Relaxed structures: Cmce P(010) on Fm-3m BaTe(100)

10 cells of P(010) on 6 of BaTe(100), with [10-1] along [01-3]; the film is strained by +1.3% and −1.0% in the plane and −0.2% along its normal. The learned potential PET-MAD placed the film on the substrate, for up to three pairs of terminations. DFT then relaxed up to 6 Å on each side of the interface, with the rest of the substrate held and the rest of the film rigid, and the same atoms of each slab alone.

The interface (Ba36P200Te36), relaxed in r2SCAN+rVV10:
272
Lattice="4.9642 9.9285 0 -9.9285 9.9285 0 0 0 57.6" pbc="T T F"
Te -4.959 4.969 6.698
Te 0.005 4.969 6.698
Te -9.924 9.933 6.698
Te -4.959 9.933 6.698
Te 0.005 9.933 6.698
Te -4.959 14.898 6.698
Ba -2.476 2.485 6.777
Ba -7.44 7.449 6.777
Ba -2.476 7.449 6.777
Ba 2.488 7.449 6.777
Ba -7.44 12.414 6.777
Ba -2.476 12.414 6.777
Te -2.478 2.489 10.199
Ba -4.958 4.97 10.178
Ba 0.006 4.97 10.178
Te -7.442 7.453 10.199
Te -2.478 7.453 10.199
Te 2.486 7.453 10.199
Ba -9.922 9.934 10.178
Ba -4.958 9.934 10.178
Ba 0.006 9.934 10.178
Te -7.442 12.417 10.199
Te -2.478 12.417 10.199
Ba -4.958 14.898 10.178
Te 0 0 13.7
Ba -2.482 2.482 13.7
Te -4.964 4.964 13.7
Te 0 4.964 13.7
Ba -7.446 7.446 13.7
Ba -2.482 7.446 13.7
Ba 2.482 7.446 13.7
Te -4.964 9.928 13.7
Te 0 9.929 13.7
Ba -7.446 12.411 13.7
Ba -2.482 12.411 13.7
Te -4.964 14.893 13.7
Ba 0 0 17.21
Te -2.482 2.482 17.21
Ba -4.964 4.964 17.21
Ba 0 4.964 17.21
Te -7.446 7.446 17.21
Te -2.482 7.446 17.21
Te 2.482 7.446 17.21
Ba -4.964 9.928 17.21
Ba 0 9.929 17.21
Te -7.446 12.411 17.21
Te -2.482 12.411 17.21
Ba -4.964 14.893 17.21
Ba -2.481 2.501 20.711
Te -0.001 4.966 20.748
Ba -2.484 7.433 20.719
Ba 2.48 7.431 20.708
Te -4.964 9.926 20.711
Te -0.004 9.932 20.71
Te 4.963 9.927 20.705
Ba -7.446 12.422 20.712
Ba -2.481 12.429 20.724
Ba -2.489 17.353 20.719
Te -4.966 4.967 20.763
Te -4.967 14.888 20.759
Ba 4.948 9.922 24.15
Te -2.462 2.501 24.164
Te 2.466 7.449 24.154
Te -2.483 7.459 24.194
Ba -4.977 9.918 24.155
Ba 0.02 9.944 24.158
Te -7.448 12.39 24.167
Te -2.473 12.414 24.209
Te -2.511 17.355 24.191
Ba -4.951 4.971 24.336
Ba 0.014 4.968 24.292
Ba -5.001 14.882 24.326
P -1.102 3.769 27.505
P -3.135 4.671 27.531
P 0.85 6.63 27.498
P -4.586 7.625 27.534
P 1.395 8.791 27.537
P -0.144 11.722 27.547
P -5.575 12.733 27.514
P -1.596 14.675 27.53
P -3.611 15.6 27.523
P -7.022 15.696 27.546
P 0.413 0.835 27.588
P -2.51 6.811 27.607
P -0.686 9.57 27.593
P -4.038 9.78 27.574
P -6.113 10.572 27.551
P 3.291 11.542 27.559
P -2.22 12.534 27.609
P -7.648 13.56 27.586
P -3.002 17.744 27.591
P -5.082 18.542 27.567
P -0.417 4.138 29.631
P -3.815 4.285 29.636
P 0.175 6.276 29.637
P -0.898 15.059 29.632
P -4.307 15.216 29.633
P 1.646 3.314 29.719
P -5.276 7.27 29.657
P -7.335 8.105 29.741
P 4.125 8.264 29.666
P 2.068 9.094 29.674
P -1.34 9.249 29.723
P -3.39 10.1 29.713
P -6.775 10.258 29.69
P -8.829 11.094 29.702
P 2.63 11.245 29.7
P 0.572 12.075 29.654
P -4.897 13.078 29.652
P -6.363 16.05 29.663
P -1.889 7.098 29.754
P -2.833 12.252 29.764
P -0.344 2.304 32.9
P -2.396 3.14 32.911
P 1.575 5.125 32.911
P -1.833 5.283 32.9
P -3.885 6.118 32.911
P 2.138 7.268 32.9
P 0.086 8.104 32.911
P -3.323 8.261 32.9
P -5.375 9.097 32.911
P -8.783 9.254 32.9
P 4.057 10.089 32.911
P 0.649 10.247 32.9
P -1.403 11.082 32.911
P -4.812 11.24 32.9
P -6.864 12.075 32.911
P -0.841 13.226 32.9
P -2.893 14.061 32.911
P -6.301 14.218 32.9
P -2.33 16.204 32.9
P -4.382 17.04 32.911
P 0.335 2.646 35.013
P 0.896 4.788 35.025
P -1.154 5.624 35.013
P -4.564 5.781 35.025
P -6.615 6.617 35.013
P 2.817 7.61 35.013
P -0.593 7.767 35.025
P -2.644 8.603 35.013
P -6.054 8.759 35.025
P -8.104 9.595 35.013
P 3.378 9.752 35.025
P 1.328 10.588 35.013
P -2.082 10.745 35.025
P -4.133 11.581 35.013
P -7.543 11.738 35.025
P 1.889 12.731 35.025
P -0.162 13.567 35.013
P -3.571 13.724 35.025
P -5.622 14.56 35.013
P -5.061 16.702 35.025
P 0.4 0.815 38.218
P -1.651 1.65 38.229
P -1.089 3.794 38.218
P -3.141 4.629 38.229
P 2.883 5.779 38.218
P 0.831 6.615 38.229
P -2.578 6.772 38.218
P -4.63 7.607 38.229
P 1.393 8.758 38.218
P -0.659 9.593 38.229
P -4.067 9.751 38.218
P -6.119 10.586 38.229
P -0.096 11.736 38.218
P -2.148 12.572 38.229
P -5.557 12.729 38.218
P -7.609 13.565 38.229
P -1.585 14.715 38.218
P -3.637 15.55 38.229
P -3.075 17.693 38.218
P -5.126 18.529 38.229
P 1.641 3.299 40.343
P -0.41 4.135 40.331
P -3.82 4.292 40.343
P 0.152 6.277 40.343
P -1.899 7.113 40.331
P -5.309 7.27 40.343
P -7.36 8.106 40.331
P 4.123 8.263 40.343
P 2.072 9.099 40.331
P -1.338 9.256 40.343
P -3.388 10.092 40.331
P -6.798 10.249 40.343
P -8.849 11.085 40.331
P 2.634 11.242 40.343
P 0.583 12.078 40.331
P -2.827 12.235 40.343
P -4.878 13.07 40.331
P -0.906 15.056 40.331
P -4.316 15.213 40.343
P -6.367 16.049 40.331
P -0.344 2.304 43.536
P -2.396 3.14 43.547
P 1.575 5.125 43.547
P -1.833 5.283 43.536
P -3.885 6.118 43.547
P 2.138 7.268 43.536
P 0.086 8.104 43.547
P -3.323 8.261 43.536
P -5.375 9.097 43.547
P -8.783 9.254 43.536
P 4.057 10.089 43.547
P 0.649 10.247 43.536
P -1.403 11.082 43.547
P -4.812 11.24 43.536
P -6.864 12.075 43.547
P -0.841 13.226 43.536
P -2.893 14.061 43.547
P -6.301 14.218 43.536
P -2.33 16.204 43.536
P -4.382 17.04 43.547
P 0.335 2.646 45.649
P -1.154 5.624 45.649
P -6.615 6.617 45.649
P 2.817 7.61 45.649
P -2.644 8.603 45.649
P -8.104 9.595 45.649
P 1.328 10.588 45.649
P -4.133 11.581 45.649
P -0.162 13.567 45.649
P -5.622 14.56 45.649
P 0.896 4.788 45.66
P -4.564 5.781 45.66
P -0.593 7.767 45.66
P -6.054 8.759 45.66
P 3.378 9.752 45.66
P -2.082 10.745 45.66
P -7.543 11.738 45.66
P 1.889 12.731 45.66
P -3.571 13.724 45.66
P -5.061 16.702 45.66
P 0.382 0.816 48.839
P -1.107 3.795 48.839
P -3.155 4.632 48.849
P 2.864 5.78 48.839
P 0.816 6.618 48.849
P -2.596 6.773 48.839
P -4.644 7.611 48.849
P 1.375 8.759 48.839
P -0.673 9.596 48.849
P -4.086 9.752 48.839
P -6.134 10.589 48.849
P 3.298 11.582 48.849
P -0.114 11.737 48.839
P -2.162 12.575 48.849
P -5.575 12.73 48.839
P -7.623 13.568 48.849
P -1.603 14.716 48.839
P -3.651 15.553 48.849
P -3.093 17.694 48.839
P -5.141 18.532 48.849
P 1.619 3.296 50.943
P -0.423 4.138 50.933
P -3.841 4.289 50.943
P 0.13 6.275 50.943
P -1.912 7.116 50.933
P -5.331 7.268 50.943
P -7.373 8.109 50.933
P 4.101 8.261 50.943
P 2.059 9.102 50.933
P -1.359 9.253 50.943
P -3.401 10.095 50.933
P -6.82 10.246 50.943
P -8.862 11.088 50.933
P 2.612 11.239 50.943
P 0.57 12.081 50.933
P -2.849 12.232 50.943
P -4.891 13.073 50.933
P -0.919 15.059 50.933
P -4.338 15.21 50.943
P -6.38 16.052 50.933

The strained slab of Cmce P(010) alone (P200), relaxed in r2SCAN+rVV10:
200
Lattice="4.9642 9.9285 0 -9.9285 9.9285 0 0 0 38.4" pbc="T T F"
P -1.595 1.672 7.497
P -1.028 3.816 7.495
P -3.081 4.654 7.496
P 0.895 6.642 7.496
P -2.517 6.799 7.488
P -4.569 7.634 7.498
P 1.462 8.786 7.5
P -0.589 9.625 7.494
P -4.004 9.778 7.493
P -6.056 10.615 7.495
P -9.466 10.772 7.493
P -0.026 11.768 7.497
P -2.078 12.603 7.492
P -5.49 12.758 7.495
P -7.541 13.598 7.495
P -1.518 14.747 7.496
P -3.572 15.58 7.495
P -6.978 15.741 7.498
P -3.011 17.723 7.497
P -5.063 18.555 7.496
P -0.352 4.156 9.608
P -3.755 4.319 9.613
P 0.217 6.301 9.606
P -1.84 7.142 9.6
P -5.244 7.296 9.612
P -7.296 8.129 9.61
P 2.133 9.129 9.615
P -1.266 9.287 9.604
P -3.326 10.116 9.609
P -6.731 10.273 9.611
P -8.786 11.109 9.609
P 2.694 11.267 9.61
P 0.647 12.106 9.61
P -2.757 12.268 9.608
P -4.815 13.098 9.611
P -8.219 13.255 9.609
P -0.842 15.081 9.613
P -4.247 15.245 9.61
P -6.302 16.079 9.612
P -5.742 18.223 9.611
P -0.262 2.332 12.818
P -2.314 3.167 12.83
P 1.658 5.153 12.83
P -1.751 5.31 12.818
P -3.803 6.146 12.83
P 2.22 7.296 12.818
P 0.168 8.131 12.83
P -3.24 8.289 12.818
P -5.292 9.124 12.83
P -8.701 9.282 12.818
P 4.14 10.117 12.83
P 0.731 10.274 12.818
P -1.321 11.11 12.83
P -4.73 11.267 12.818
P -6.781 12.103 12.83
P -0.758 13.253 12.818
P -2.81 14.088 12.83
P -6.219 14.246 12.818
P -2.247 16.232 12.818
P -4.299 17.067 12.83
P 0.417 2.673 14.931
P 0.979 4.816 14.943
P -1.072 5.652 14.931
P -4.482 5.809 14.943
P -6.533 6.644 14.931
P 2.899 7.637 14.931
P -0.511 7.794 14.943
P -2.561 8.63 14.931
P -5.971 8.787 14.943
P -8.022 9.623 14.931
P 3.461 9.78 14.943
P 1.41 10.616 14.931
P -2 10.773 14.943
P -4.051 11.609 14.931
P -7.46 11.766 14.943
P 1.971 12.758 14.943
P -0.079 13.594 14.931
P -3.489 13.751 14.943
P -5.54 14.587 14.931
P -4.978 16.73 14.943
P -1.569 1.678 18.148
P -1.006 3.821 18.136
P -3.058 4.656 18.148
P 0.913 6.642 18.148
P -2.496 6.8 18.136
P -4.548 7.635 18.148
P 1.476 8.785 18.136
P -0.576 9.621 18.148
P -3.985 9.778 18.136
P -6.037 10.614 18.148
P -9.446 10.771 18.136
P -0.014 11.764 18.136
P -2.065 12.599 18.148
P -5.474 12.757 18.136
P -7.526 13.592 18.148
P -1.503 14.742 18.136
P -3.555 15.578 18.148
P -6.963 15.735 18.136
P -2.992 17.721 18.136
P -5.044 18.556 18.148
P -0.328 4.162 20.249
P -1.817 7.141 20.249
P -7.277 8.134 20.249
P 2.155 9.127 20.249
P -3.306 10.119 20.249
P -8.767 11.112 20.249
P 0.665 12.105 20.249
P -4.795 13.098 20.249
P -0.824 15.084 20.249
P -6.285 16.076 20.249
P -3.737 4.319 20.261
P 0.234 6.305 20.261
P -5.227 7.298 20.261
P -1.255 9.283 20.261
P -6.716 10.276 20.261
P 2.716 11.269 20.261
P -2.744 12.262 20.261
P -8.205 13.255 20.261
P -4.234 15.241 20.261
P -5.723 18.219 20.261
P -0.262 2.332 23.454
P -2.314 3.167 23.465
P 1.658 5.153 23.465
P -1.751 5.31 23.454
P -3.803 6.146 23.465
P 2.22 7.296 23.454
P 0.168 8.131 23.465
P -3.24 8.289 23.454
P -5.292 9.124 23.465
P -8.701 9.282 23.454
P 4.14 10.117 23.465
P 0.731 10.274 23.454
P -1.321 11.11 23.465
P -4.73 11.267 23.454
P -6.781 12.103 23.465
P -0.758 13.253 23.454
P -2.81 14.088 23.465
P -6.219 14.246 23.454
P -2.247 16.232 23.454
P -4.299 17.067 23.465
P 0.417 2.673 25.567
P 0.979 4.816 25.579
P -1.072 5.652 25.567
P -4.482 5.809 25.579
P -6.533 6.644 25.567
P 2.899 7.637 25.567
P -0.511 7.794 25.579
P -2.561 8.63 25.567
P -5.971 8.787 25.579
P -8.022 9.623 25.567
P 3.461 9.78 25.579
P 1.41 10.616 25.567
P -2 10.773 25.579
P -4.051 11.609 25.567
P -7.46 11.766 25.579
P 1.971 12.758 25.579
P -0.079 13.594 25.567
P -3.489 13.751 25.579
P -5.54 14.587 25.567
P -4.978 16.73 25.579
P -1.583 1.681 28.767
P -1.025 3.822 28.757
P -3.073 4.66 28.767
P 0.899 6.645 28.767
P -2.514 6.801 28.757
P -4.562 7.638 28.767
P 1.457 8.786 28.757
P -0.591 9.624 28.767
P -4.003 9.779 28.757
P -6.051 10.617 28.767
P -9.464 10.772 28.757
P -0.032 11.765 28.757
P -2.08 12.602 28.767
P -5.492 12.758 28.757
P -7.54 13.595 28.767
P -1.521 14.743 28.757
P -3.569 15.581 28.767
P -6.982 15.736 28.757
P -3.01 17.722 28.757
P -5.058 18.559 28.767
P -0.34 4.165 30.851
P -3.759 4.317 30.861
P 0.212 6.302 30.861
P -1.83 7.144 30.851
P -5.248 7.295 30.861
P -7.29 8.137 30.851
P 2.142 9.13 30.851
P -1.277 9.281 30.861
P -3.319 10.122 30.851
P -6.738 10.274 30.861
P -8.78 11.115 30.851
P 2.694 11.267 30.861
P 0.652 12.108 30.851
P -2.766 12.259 30.861
P -4.808 13.101 30.851
P -8.227 13.252 30.861
P -0.837 15.087 30.851
P -4.255 15.238 30.861
P -6.298 16.079 30.851
P -5.745 18.217 30.861
